Relaxed structures: amorphous SiO2/HfO2 with an oxide layer of 50% B and 50% Te

Each slab has the added oxide between SiO2 below and HfO2 above. Learned potentials melted, quenched and relaxed it. DFT then relaxed only its middle, for up to 12 steps.

A slab (B4Hf24O110Si24Te4), relaxed in r2SCAN:
166
Lattice="10.5 0 0 0 10.5 0 0 0 29" pbc="T T F"
O 6.418 1.572 5.124
O 4.098 6.416 5.125
O 6.151 4.342 5.15
O 1.29 6.825 5.17
O 8.534 3.008 5.297
O 9.166 7.465 5.27
O 7.341 9.453 5.431
O 0.769 2.7 5.696
Si 6.956 3.012 5.694
O 6.619 6.899 5.702
O 4.811 10.078 5.689
O 10.021 4.987 5.759
Si 5.498 5.743 5.758
Si 6.309 0.128 5.884
Si 10.364 6.546 5.9
Si 2.75 7.057 5.864
Si 7.791 7.989 5.984
Si 9.867 3.431 6.105
O 2.774 8.665 6.095
O 2.642 0.963 6.154
Si 3.431 10.082 6.518
Si 2.055 2.389 6.652
O 3.116 3.634 6.673
O 6.863 2.955 7.327
O 5.06 5.32 7.264
O 2.64 6.227 7.258
O 6.517 0.387 7.469
O 10.346 6.828 7.511
Si 3.524 4.917 7.617
O 8.091 8.083 7.592
O 9.66 3.035 7.68
O 3.594 10.123 8.125
O 1.585 2.335 8.211
Si 6.589 1.735 8.354
Si 9.029 7.041 8.431
O 8.13 5.674 8.605
Si 0.295 3.104 8.866
O 5.145 1.988 9.059
O 0.575 4.684 9.196
O 3.519 4.699 9.202
O 7.665 1.492 9.52
Si 3.156 9.592 9.624
O 1.731 8.871 9.732
O 9.817 7.363 9.822
Te 1.057 6.533 9.864
O 6.129 4.695 10.125
Si 7.5 5.56 10.138
O 4.237 8.412 10.105
O 10.412 2.243 10.173
O 3.506 0.478 10.531
Si 4.535 4.62 10.476
Si 4.597 1.685 10.569
O 7.251 7.1 10.602
O 7.333 9.716 10.878
Si 7.376 0.833 10.98
O 4.152 3.175 11.139
O 8.578 4.91 11.157
O 4.205 5.963 11.339
O 5.899 1.288 11.479
Si 4.267 7.6 11.507
O 0.58 5.884 11.589
Si 10.087 1.986 11.736
Si 7.087 8.322 11.668
O 8.563 1.417 11.909
Si 9.823 4.984 12.217
O 5.6 8.084 12.282
O 0.563 0.885 12.431
O 2.983 8.017 12.385
O 10.253 3.429 12.475
O 8.13 8.319 12.89
B 1.875 7.791 13.136
O 0.872 8.716 13.119
O 9.462 5.663 13.611
Si 0.521 10.235 13.589
O 1.785 6.617 13.876
O 9.501 10.241 14.161
Si 8.316 9.126 14.297
O 6.94 9.96 14.545
O 1.56 0.066 14.787
O 4.686 10.431 15.223
O 7.071 5.779 15.266
O 8.757 8.066 15.403
Hf 9.009 6.098 15.471
B 6.037 10.409 15.46
O 3.085 8.037 15.635
Te 2.332 6.349 15.701
Te 8.169 2.606 15.961
O 9.293 4.069 15.959
B 6.111 6.343 16.01
Hf 2.976 9.988 16.025
O 0.595 6.841 16.311
O 5.969 7.678 16.269
O 6.458 0.466 16.651
O 6.674 3.342 16.759
O 5.211 5.562 16.785
O 2.488 1.163 17.23
O 8.864 2.011 17.619
O 8.918 6.309 17.724
O 1.508 9.318 17.744
Te 0.762 0.772 17.947
O 3.178 6.597 17.886
O 4.089 9.428 17.914
Hf 5.115 7.499 18.064
O 9.422 9.229 18.064
Hf 5.594 4.176 18.238
Hf 0.054 7.605 18.199
O 4.615 2.358 18.303
Hf 5.497 0.428 18.403
O 1.05 2.873 18.518
O 0.791 5.422 18.685
O 6.424 8.989 18.86
O 6.334 6.156 19.019
B 0.648 4.113 19.308
O 7.204 3.863 19.417
O 7.056 0.862 19.544
Hf 8.482 2.288 19.548
Hf 8.216 5.746 19.468
Hf 2.923 2.434 19.55
Hf 2.787 9.283 19.561
Hf 8.221 9.491 19.559
O 1.661 0.611 19.653
Hf 2.533 5.942 19.678
O 4.134 4.31 19.811
O 1.427 7.735 19.789
O 9.733 4.049 19.915
O 4.131 0.546 20.049
O 9.185 7.56 20.009
O 4.081 7.663 20.036
O 9.533 0.617 20.063
O 1.704 4.073 20.301
O 3.06 2.372 21.689
O 8.31 2.372 21.692
O 3.06 5.874 21.689
O 8.31 5.873 21.691
O 3.061 9.372 21.689
O 8.311 9.37 21.691
O 0.338 2.369 21.891
O 5.589 2.371 21.887
O 0.338 5.869 21.889
O 5.589 5.87 21.886
O 0.339 9.37 21.888
O 5.589 9.372 21.885
Hf 4.478 0.622 22.173
Hf 9.728 0.617 22.176
Hf 4.477 4.122 22.172
Hf 9.726 4.119 22.177
Hf 4.476 7.621 22.171
Hf 9.726 7.619 22.176
Hf 1.814 2.369 23.276
Hf 7.063 2.37 23.276
Hf 1.814 5.868 23.276
Hf 7.063 5.87 23.276
Hf 1.815 9.368 23.275
Hf 7.062 9.37 23.275
O 3.111 0.621 23.645
O 8.36 0.62 23.649
O 3.109 4.121 23.644
O 8.359 4.122 23.65
O 3.11 7.621 23.647
O 0.669 0.618 23.701
O 5.918 0.622 23.698
O 0.668 4.119 23.704
O 5.918 4.122 23.7
O 0.67 7.619 23.701
O 5.918 7.622 23.698
O 8.359 7.621 23.651

A slab (B4Hf24O110Si24Te4), relaxed in r2SCAN:
166
Lattice="10.5 0 0 0 10.5 0 0 0 29" pbc="T T F"
O 2.559 4.74 5.101
O 4.433 6.752 5.114
O 5.259 4.156 5.17
O 10.474 4.151 5.438
Si 4.066 5.213 5.548
O 2.59 8.597 5.547
O 5.133 9.379 5.61
O 5.955 1.586 5.655
O 7.864 3.404 5.848
O 10.284 9.016 5.825
Si 6.244 3.152 6.035
Si 4.122 8.143 5.954
Si 1.242 4.993 6.052
O 0.971 6.608 6.084
O 7.634 10.082 6.112
Si 6.064 0.06 6.269
Si 1.165 8.214 6.255
Si 9.262 3.897 6.512
Si 8.955 9.348 6.751
O 3.843 5.244 7.147
O 9.126 5.378 7.154
O 8.441 7.936 7.325
O 5.896 3.523 7.581
O 1.379 4.453 7.604
O 4.256 7.725 7.552
O 9.848 2.943 7.727
O 5.434 0.229 7.769
O 1.408 8.662 7.788
O 6.817 6.023 7.928
Si 8.358 6.497 8.005
O 9.446 10.3 7.965
Si 3.867 6.323 8.341
Si 6.134 4.733 8.642
Si 0.545 3.571 8.701
O 2.474 6.643 9.117
Si 5.849 0.773 9.224
O 7.451 1.085 9.195
Si 1.778 8.123 9.235
Si 8.717 0.075 9.417
O 1.514 2.486 9.424
O 4.853 5.477 9.36
O 8.893 6.496 9.535
O 7.228 4.053 9.618
O 5.05 2.091 9.775
O 10.391 4.427 9.893
O 8.01 9.211 9.948
O 0.375 8.263 10.033
O 2.826 9.004 10.08
O 5.429 10.137 10.293
O 9.68 0.627 10.635
Si 9.563 5.559 10.677
Si 1.853 2.189 10.996
Si 7.434 3.736 11.184
O 2.127 0.637 11.323
Si 4.778 2.536 11.328
O 3.217 2.994 11.438
O 6.73 7.346 11.364
Si 7.66 8.66 11.431
O 8.237 2.431 11.649
Si 0.1 8.008 11.619
Si 2.573 9.609 11.559
O 5.89 3.664 11.722
O 8.41 4.948 11.662
O 0.067 6.38 11.656
O 0.506 2.578 11.826
Si 9.644 1.661 11.933
Si 5.341 10.254 11.915
O 9.155 8.543 12.116
O 5.141 1.309 12.315
O 1.39 8.74 12.328
O 3.963 9.533 12.368
O 6.804 9.707 12.387
Te 6.011 6.281 12.925
O 9.65 1.162 13.491
O 4.668 7.288 13.543
O 7.561 6.923 13.89
O 0.025 7.031 14.487
Te 1.799 6.771 14.613
O 5.554 4.515 14.695
Te 8.075 8.371 14.993
Te 9.939 2.462 15.07
O 6.287 9.094 15.209
B 5.242 3.534 15.399
B 5.054 8.749 15.646
O 3.932 9.543 15.69
O 1.913 5.188 15.764
O 0.911 1.813 15.97
O 8.521 1.881 16.091
O 4.85 2.55 16.108
O 2.039 7.949 16.136
O 8.239 7.25 16.39
O 4.615 7.6 16.355
B 3.321 8.537 16.523
B 2.506 4.966 16.984
O 2.617 3.746 17.551
O 2.935 5.999 17.848
O 10.07 3.374 17.94
O 3.169 8.702 17.944
O 6.615 0.805 18.034
O 6.69 3.322 18
O 10.106 8.612 18.048
O 10.105 0.849 18.142
O 3.126 1.103 18.094
Hf 5.03 2.06 18.139
O 6.643 8.58 18.127
Hf 1.238 2.103 18.164
O 6.594 6.095 18.212
O 10.179 6.132 18.153
Hf 8.378 2.128 18.267
Hf 5.037 7.423 18.449
Hf 8.393 7.385 18.443
Hf 1.25 7.481 18.377
O 4.7 3.586 19.483
Hf 3.021 4.721 19.621
Hf 6.609 4.651 19.555
Hf 10.093 4.685 19.554
Hf 6.636 10.007 19.602
Hf 10.115 9.999 19.599
Hf 3.136 10.158 19.574
O 1.369 3.546 19.753
O 8.377 3.571 19.799
O 1.432 8.886 19.783
O 4.827 8.887 19.837
O 8.386 8.854 19.885
O 1.375 0.894 19.991
O 4.893 0.907 19.996
O 8.332 0.888 20.004
O 4.719 6.106 20.007
O 8.378 6.076 20.044
O 1.442 6.17 20.009
O 3.105 4.988 21.695
O 6.606 4.989 21.695
O 10.107 4.988 21.694
O 3.106 10.237 21.696
O 6.605 10.238 21.696
O 10.108 10.238 21.697
O 3.106 2.263 21.889
O 6.606 2.264 21.891
O 10.104 2.264 21.888
O 3.105 7.515 21.887
O 6.606 7.515 21.89
O 10.105 7.514 21.888
Hf 1.354 1.149 22.178
Hf 4.855 1.148 22.179
Hf 8.355 1.149 22.18
Hf 1.355 6.399 22.177
Hf 4.855 6.4 22.177
Hf 8.355 6.4 22.178
Hf 3.106 3.734 23.278
Hf 6.606 3.735 23.278
Hf 10.105 3.735 23.278
Hf 3.106 8.984 23.279
Hf 6.606 8.985 23.28
Hf 10.107 8.984 23.28
O 1.355 2.587 23.701
O 4.856 2.588 23.704
O 8.355 2.587 23.706
O 1.354 5.029 23.651
O 4.854 5.029 23.651
O 8.357 5.028 23.651
O 1.356 7.836 23.703
O 4.855 7.837 23.703
O 8.356 7.836 23.705
O 1.356 10.279 23.654
O 4.855 10.278 23.654
O 8.355 10.277 23.654

A slab (B4Hf24O110Si24Te4), relaxed in r2SCAN:
166
Lattice="10.5 0 0 0 10.5 0 0 0 29" pbc="T T F"
O 8.712 0.802 5.167
O 3.571 0.845 5.333
O 0.924 1.578 5.281
O 3.072 6.178 5.322
O 9.361 3.34 5.409
O 2.744 3.464 5.422
O 8.337 8.736 5.608
O 6.132 10.405 5.565
Si 9.87 1.815 5.746
O 0.664 5.128 5.73
O 8.807 6.131 5.818
O 4.128 8.732 5.792
Si 2.43 1.911 5.85
Si 7.721 10.218 5.91
Si 2.249 4.91 5.971
Si 4.583 10.281 6.091
Si 9.651 4.77 6.152
Si 3.612 7.319 6.378
Si 8.448 7.494 6.648
O 9.931 1.533 7.35
O 4.711 6.505 7.257
O 7.008 7.413 7.342
O 2.352 7.602 7.388
O 2.51 1.845 7.478
O 7.852 10.403 7.523
O 2.392 4.998 7.596
O 4.439 0.126 7.694
O 9.295 4.494 7.725
O 9.434 7.773 7.926
O 7.606 2.42 8.018
O 6.715 4.896 8.107
Si 6.062 6.389 8.117
Si 8.604 1.15 8.203
Si 2.115 6.365 8.427
Si 3.667 1.329 8.496
Si 7.96 3.932 8.477
O 4.771 2.489 8.872
O 0.682 6.447 9.17
Si 10.081 7.611 9.344
O 3.16 6.58 9.628
O 0.166 9.084 9.638
O 9.162 0.804 9.686
O 5.95 6.798 9.674
O 3.267 0.671 9.931
O 8.317 3.972 10.069
Si 4.403 3.225 10.328
O 2.84 3.681 10.475
O 9.009 7.246 10.507
O 5.327 4.483 10.571
Si 10.054 10.272 10.563
O 0.28 3.783 10.974
Si 5.621 5.998 11.043
Si 2.905 6.93 11.185
O 0.853 0.291 11.358
Si 4.092 0.643 11.36
Si 9.224 3.7 11.39
O 2.347 8.428 11.426
O 5.267 10.062 11.392
O 4.708 2.135 11.513
Si 1.728 4.205 11.55
O 6.856 8.448 11.581
Si 8.415 8.163 11.724
O 9.15 9.581 11.708
O 1.844 5.833 11.751
O 4.372 6.692 11.815
O 8.793 2.264 12.048
O 6.769 5.847 12.137
B 5.864 9.145 12.205
Si 1.82 9.784 12.201
O 3.077 0.233 12.544
O 9.015 4.756 12.62
O 1.935 3.552 12.981
O 8.67 7.34 13.108
Si 7.971 5.849 13.205
O 5.438 8.815 13.458
O 1.055 9.23 13.509
O 7.316 0.315 13.593
Te 7.734 2.167 13.695
B 2.356 3.437 14.276
Te 1.036 7.52 14.374
O 2.874 7.328 14.615
B 5.83 8.213 14.615
O 7.532 5.536 14.688
O 2.207 2.158 14.779
O 9.085 1.784 14.864
O 2.904 4.444 14.99
O 5.477 6.926 14.977
O 6.579 8.835 15.579
Te 7.949 10.317 15.568
B 6.545 5.891 15.68
Hf 3.753 5.983 15.922
O 0.58 8.379 15.902
O 6.659 1.073 16.038
O 5.611 4.813 15.98
Te 3.379 1.603 16.191
O 2.343 0.151 16.749
O 7.108 6.415 16.9
O 2.421 6.546 17.285
O 2.45 2.653 17.468
O 10.155 6.505 17.72
O 7.689 9.849 17.653
O 10.166 2.516 17.782
O 4.849 6.428 17.811
O 4.968 2.736 17.858
O 7.45 2.873 17.903
Hf 0.935 7.918 17.88
O 5.101 9.82 17.855
O 10.486 9.844 17.92
Hf 6.232 4.498 18.004
Hf 6.33 8.084 17.999
Hf 0.964 1.133 18.148
Hf 6.426 1.125 18.189
O 7.782 4.868 19.219
O 2.56 8.244 19.212
Hf 9.008 2.938 19.291
Hf 3.544 6.358 19.345
O 7.838 7.956 19.279
O 2.593 1.018 19.44
Hf 3.6 2.935 19.372
O 2.608 4.631 19.409
Hf 9.188 6.252 19.389
Hf 9.041 9.788 19.361
Hf 3.828 9.854 19.422
O 7.898 1.019 19.555
O 5.111 4.558 19.739
O 5.142 1.039 19.839
O 5.125 8.079 19.787
O 10.386 8.075 19.815
O 10.383 1.03 19.88
O 10.234 4.545 19.884
O 3.954 2.809 21.473
O 9.208 2.828 21.472
O 3.959 6.299 21.479
O 9.211 6.327 21.471
O 3.953 9.822 21.482
O 9.205 9.816 21.48
O 1.23 2.821 21.674
O 6.482 2.818 21.66
O 1.238 6.321 21.671
O 6.484 6.315 21.662
O 1.232 9.818 21.687
O 6.477 9.819 21.676
Hf 0.119 1.071 21.965
Hf 5.362 1.07 21.962
Hf 0.118 4.573 21.958
Hf 5.363 4.565 21.957
Hf 0.118 8.068 21.97
Hf 5.37 8.064 21.96
Hf 2.702 2.817 23.061
Hf 7.947 2.823 23.053
Hf 2.702 6.312 23.064
Hf 7.952 6.318 23.053
Hf 2.703 9.816 23.07
Hf 7.95 9.82 23.061
O 3.992 1.069 23.439
O 9.238 1.077 23.427
O 3.992 4.556 23.433
O 9.239 4.577 23.424
O 3.994 8.06 23.427
O 9.242 8.069 23.436
O 1.551 1.071 23.495
O 6.8 1.076 23.486
O 1.549 4.571 23.491
O 6.797 4.569 23.482
O 1.554 8.063 23.5
O 6.803 8.066 23.484

A slab (B4Hf24O110Si24Te4), relaxed in r2SCAN:
166
Lattice="10.5 0 0 0 10.5 0 0 0 29" pbc="T T F"
O 4.519 5.859 5.03
O 4.384 8.617 5.131
O 6.736 7.377 5.169
O 4.951 3.143 5.364
O 8.844 5.83 5.507
O 5.227 0.574 5.566
Si 5.155 7.275 5.553
O 8.979 3.137 5.706
O 2.621 10.382 5.819
O 0.638 4.596 5.963
Si 4.517 4.554 6.021
Si 4.161 9.939 6.038
Si 8.043 7.101 6.104
O 8.569 0.456 6.212
Si 9.541 4.578 6.223
O 9.036 8.365 6.165
O 1.422 2.11 6.274
Si 5.426 1.963 6.381
Si 8.461 1.982 6.728
O 3.075 4.313 6.714
Si 1.624 3.633 6.828
Si 1.598 0.597 6.854
O 6.899 2.22 6.947
Si 9.264 9.726 7.002
O 0.322 10.137 7.047
O 5.689 4.797 7.128
O 5.017 7.252 7.179
O 7.51 6.721 7.601
O 4.508 1.939 7.735
O 4.37 9.854 7.677
O 9.303 4.631 7.856
Si 6.006 6.187 7.9
O 9.339 2.092 8.109
O 2.257 0.732 8.333
O 1.1 3.578 8.381
Si 3.866 0.668 8.519
O 8.564 9.489 8.469
Si 10.008 3.449 8.741
O 5.554 6.119 9.449
Si 8.986 9.435 10.034
O 4.27 0.774 10.078
O 9.775 3.53 10.307
O 8.483 7.952 10.476
O 3.124 8.809 10.641
O 10.485 9.682 10.617
O 8.226 0.176 10.693
O 6.543 1.971 10.787
Te 5.006 3.063 10.76
Si 5.071 6.011 10.995
O 3.491 5.607 11.223
O 1.878 0.768 11.459
O 5.842 4.656 11.544
O 8.825 5.547 11.647
Te 3.506 10.236 11.637
Si 7.116 0.729 11.678
Si 9.933 4.35 11.695
O 0.964 4.881 11.818
Si 8.828 7.145 11.838
O 5.473 7.332 11.805
O 6.238 9.876 12.011
Si 0.613 10.382 11.959
O 4.318 2.456 12.319
O 10.299 7.5 12.29
Si 2.37 5.441 12.423
Si 6.283 8.388 12.724
O 10.098 0.791 12.792
O 9.523 3.36 12.889
O 7.77 7.752 12.932
O 7.647 1.394 13.041
O 2.182 6.882 13.117
O 1.271 9.351 13.069
Si 0.891 7.797 13.438
Si 9.14 1.896 13.469
O 2.84 4.414 13.591
O 5.579 8.594 14.133
Te 4.253 3.508 14.518
O 3.602 1.741 14.559
O 0.246 7.437 14.856
O 9.203 1.961 15.053
B 2.902 1.333 15.717
O 1.573 1.77 15.718
Si 5.664 8.31 15.734
O 5.918 6.653 15.87
Te 9.132 7.971 16.019
B 9.084 2.905 16.057
O 3.557 3.881 16.208
O 7.05 9.005 16.34
O 4.266 8.606 16.423
O 10.173 9.399 16.421
O 7.944 3.444 16.458
O 3.523 0.638 16.631
O 10.392 3.239 16.622
B 1.076 2.491 16.721
B 5.803 6.358 17.191
O 5.555 5.137 17.738
O 1.706 2.667 17.966
O 8.986 7.771 18.021
Hf 3.402 9.616 17.984
O 5.944 7.391 18.112
O 1.58 0.107 18.155
O 5.42 2.706 18.312
Hf 3.671 3.94 18.313
O 1.869 5.148 18.286
O 8.943 5.163 18.276
O 1.885 8.097 18.291
O 5.382 10.224 18.344
O 8.776 10.31 18.413
Hf 7.287 3.807 18.474
O 8.978 2.646 18.629
Hf 0.119 9.342 18.6
Hf 7.083 9.256 18.574
Hf 0.117 4.092 18.731
O 3.812 5.388 19.736
Hf 2.008 6.669 19.7
O 3.506 0.228 19.827
Hf 5.308 1.291 19.774
Hf 1.813 1.364 19.791
Hf 8.894 6.545 19.787
Hf 8.765 1.204 19.927
O 7.111 5.374 19.936
Hf 5.421 6.529 19.911
O 0.102 0.242 20.146
O 7.013 0.167 20.125
O 3.497 2.762 20.068
O 0.167 5.569 20.11
O 3.768 7.89 20.182
O 0.048 8.036 20.19
O 7.222 7.984 20.21
O 7.089 2.689 20.265
O 0.361 2.849 20.305
O 1.91 1.608 21.923
O 5.403 1.606 21.924
O 8.897 1.605 21.925
O 1.907 6.864 21.898
O 5.4 6.859 21.902
O 8.899 6.861 21.899
O 1.907 4.134 22.108
O 5.402 4.132 22.118
O 8.903 4.131 22.113
O 1.909 9.391 22.096
O 5.412 9.389 22.099
O 8.907 9.389 22.097
Hf 0.155 3.02 22.405
Hf 3.654 3.016 22.41
Hf 7.152 3.018 22.411
Hf 0.158 8.274 22.376
Hf 3.659 8.272 22.378
Hf 7.157 8.271 22.38
Hf 5.41 0.35 23.503
Hf 8.907 0.35 23.502
Hf 1.91 0.35 23.5
Hf 1.906 5.612 23.487
Hf 5.403 5.612 23.494
Hf 8.904 5.612 23.489
O 0.154 6.904 23.848
O 0.156 1.645 23.875
O 3.656 1.644 23.884
O 7.152 1.646 23.886
O 0.157 4.465 23.923
O 3.651 4.462 23.93
O 7.155 4.465 23.929
O 3.652 6.904 23.855
O 7.152 6.904 23.857
O 0.159 9.702 23.914
O 3.66 9.7 23.914
O 7.161 9.701 23.92

A slab (B4Hf24O110Si24Te4), relaxed in r2SCAN:
166
Lattice="10.5 0 0 0 10.5 0 0 0 29" pbc="T T F"
O 10.41 6.859 5.049
O 7.79 6.24 5.059
O 4.939 6.402 5.111
O 6.233 4.165 5.284
O 9.533 4.225 5.39
O 2.525 7.428 5.434
O 0.733 9.463 5.421
O 2.498 0.951 5.599
Si 6.339 5.727 5.614
Si 9.263 5.832 5.642
O 10.414 1.648 5.706
O 7.831 2.153 5.681
O 5.089 1.95 5.843
Si 0.988 7.881 5.77
Si 1.001 0.464 6.047
Si 9.294 2.764 6.115
Si 6.422 2.822 6.152
Si 3.802 6.824 6.226
Si 3.625 1.691 6.511
O 2.949 3.075 6.998
O 6.349 5.993 7.221
O 4.55 7.909 7.191
O 3.467 5.588 7.26
O 9.305 6.053 7.266
O 0.857 7.606 7.372
O 1.061 4.887 7.609
O 0.977 0.293 7.653
O 3.947 0.714 7.744
O 9.174 3.035 7.739
O 6.599 3.22 7.739
O 7.126 8.416 7.696
Si 2.572 4.368 7.872
Si 5.906 7.375 7.926
Si 0.24 6.236 8.002
O 9.079 9.995 8.385
O 6.504 0.295 8.489
Si 7.905 3.385 8.716
Si 7.565 9.588 8.715
Si 0.062 10.373 8.881
Si 4.967 0.494 8.958
O 2.748 3.942 9.432
O 5.271 7.195 9.449
O 8.104 4.812 9.509
O 0.377 6.382 9.585
O 4.516 9.64 9.636
O 0.756 9.156 9.674
O 0.008 1.158 9.837
O 7.88 2.306 9.929
O 4.827 1.646 10.071
O 7.509 9.051 10.252
Si 4.466 8.273 10.432
Si 2.508 3.73 11.04
O 2.921 8.308 10.96
Si 8.29 5.253 11.088
Si 1.404 8.937 11.134
Si 0.638 6.154 11.172
O 7.518 6.634 11.344
Si 0.342 1.342 11.394
Si 7.928 2.436 11.549
O 1.415 2.571 11.465
O 1.913 5.189 11.509
Si 7.046 8.166 11.54
O 9.805 5.402 11.63
Si 4.901 1.957 11.657
O 3.938 3.306 11.743
O 5.426 8.231 11.731
O 0.702 7.644 11.85
O 1.046 10.391 11.893
O 7.802 3.996 11.973
O 9.355 1.734 12.055
O 6.484 1.907 12.092
O 4.262 0.84 12.643
O 7.668 8.809 12.872
B 4.704 0.132 13.746
O 5.957 10.15 13.875
B 7.119 9.423 13.984
O 3.732 10.474 14.72
O 7.793 9.319 15.129
O 0.337 7.038 15.42
Te 0.233 8.9 15.45
O 1.949 8.991 16.251
Te 3.735 9.774 16.528
O 4.846 5.399 16.578
B 0.507 6.231 16.638
O 6.068 7.745 16.758
O 9.687 9.302 16.943
O 6.428 3.38 17.1
Te 4.484 3.55 17.145
O 1.759 5.977 17.078
Hf 7.554 9.075 17.122
O 2.88 0.773 17.21
O 9.828 5.873 17.183
O 6.057 10.452 17.248
Te 5.655 6.443 18.029
B 7.416 3.312 18.057
O 7.783 2.096 18.61
O 4.032 7.278 18.616
O 7.982 7.557 18.622
O 4.586 2.222 18.69
O 7.898 4.416 18.721
O 3.859 4.515 18.732
O 0.71 1.992 18.982
O 0.621 7.28 19.034
O 7.851 10.091 19.02
Hf 2.257 6.052 19.09
O 0.727 10.034 19.117
Hf 5.971 0.68 19.21
O 0.661 4.748 19.191
Hf 9.46 6.079 19.162
O 4.194 10.063 19.155
Hf 2.389 0.738 19.288
Hf 9.586 0.795 19.416
O 5.969 7.56 20.44
Hf 0.795 3.37 20.539
Hf 4.343 3.471 20.546
Hf 4.242 8.562 20.547
Hf 7.701 8.564 20.516
O 2.634 2.25 20.606
Hf 7.708 3.467 20.637
O 2.508 7.495 20.633
Hf 0.71 8.599 20.565
O 6.074 2.186 20.657
O 9.427 2.247 20.766
O 9.401 7.494 20.792
O 2.567 4.775 20.941
O 5.984 4.687 20.981
O 9.33 4.813 20.962
O 2.443 10.028 21.007
O 6.041 10.035 20.953
O 9.501 10.058 21.007
O 0.734 3.624 22.651
O 4.232 3.623 22.651
O 7.733 3.624 22.652
O 0.731 8.874 22.652
O 4.233 8.874 22.654
O 7.733 8.874 22.654
O 0.734 0.899 22.847
O 4.235 0.898 22.846
O 0.736 6.149 22.844
O 4.232 6.149 22.847
O 7.733 0.898 22.851
O 7.734 6.147 22.851
Hf 2.484 5.035 23.136
Hf 5.982 5.035 23.136
Hf 9.485 5.035 23.135
Hf 2.483 10.286 23.136
Hf 5.983 10.285 23.14
Hf 9.484 10.284 23.139
Hf 0.735 2.371 24.234
Hf 4.234 2.37 24.234
Hf 7.733 2.37 24.236
Hf 0.735 7.619 24.234
Hf 4.233 7.62 24.236
Hf 7.734 7.62 24.237
O 2.483 3.663 24.607
O 5.979 3.662 24.606
O 9.484 3.661 24.605
O 2.48 8.913 24.606
O 5.983 8.912 24.612
O 9.484 8.909 24.609
O 2.485 1.223 24.661
O 5.983 1.222 24.665
O 9.484 1.222 24.661
O 2.484 6.472 24.663
O 5.982 6.473 24.66
O 9.487 6.47 24.66
